Relaxed point defects in LaTi2Ir2 (I4/mmm)

Each is one defect in a periodic cell, named by the atoms that it adds and removes. Nearby atoms may have rearranged, and its site needn't be the most stable one. Unless it was free, the lattice is the bulk crystal's, which may come from another functional.

One interstitial O atom (Ir20La10OTi20), relaxed in r2SCAN with the lattice free:
51
Lattice="-8.5896 4.2948 0 -4.2948 -8.5896 0 0 0 10.9047" pbc="T T T"
La -8.587 -4.297 0.014
La -4.282 -4.298 0.005
La -8.585 0.008 0.005
La -4.294 -0.012 0.005
La -0.007 0 0.005
Ir -2.145 -2.149 1.02
Ir -6.441 -6.481 1.367
Ir -6.403 -2.151 1.367
Ir -10.733 -2.112 1.368
Ir -6.476 2.147 1.368
Ti -4.292 -6.444 2.734
Ti -10.739 -4.296 2.721
Ti -6.435 -4.297 2.721
Ti -8.587 -2.145 2.721
Ti -6.44 -0.002 2.734
Ti -4.292 2.141 2.721
Ti -2.145 -4.263 2.764
Ti -4.259 -2.148 2.764
Ti -2.144 -0.035 2.764
Ti -8.62 2.145 2.764
O -2.145 -2.149 3.151
Ir -12.847 -4.265 4.127
Ir -8.587 -4.297 4.086
Ir -4.327 -4.328 4.127
Ir -8.556 -0.036 4.127
Ir -4.323 0.033 4.127
La -6.445 -6.422 5.449
La -10.729 -2.171 5.449
La -6.462 -2.154 5.449
La -6.417 2.151 5.449
La -2.145 -2.149 5.537
Ir -12.858 -4.271 6.799
Ir -8.587 -4.297 6.817
Ir -4.315 -4.322 6.799
Ir -8.561 -0.025 6.799
Ir -4.318 0.022 6.799
Ti -4.292 -6.444 8.196
Ti -10.73 -4.288 8.193
Ti -6.443 -4.305 8.193
Ti -8.579 -2.153 8.193
Ti -4.313 -2.155 8.151
Ti -10.729 -0.022 8.151
Ti -6.44 -0.002 8.196
Ti -2.15 0.019 8.151
Ti -4.3 2.149 8.193
Ti -8.566 2.151 8.151
Ir -2.145 -2.149 9.44
Ir -6.444 -6.447 9.566
Ir -6.436 -2.153 9.566
Ir -10.73 -2.146 9.566
Ir -6.443 2.15 9.566
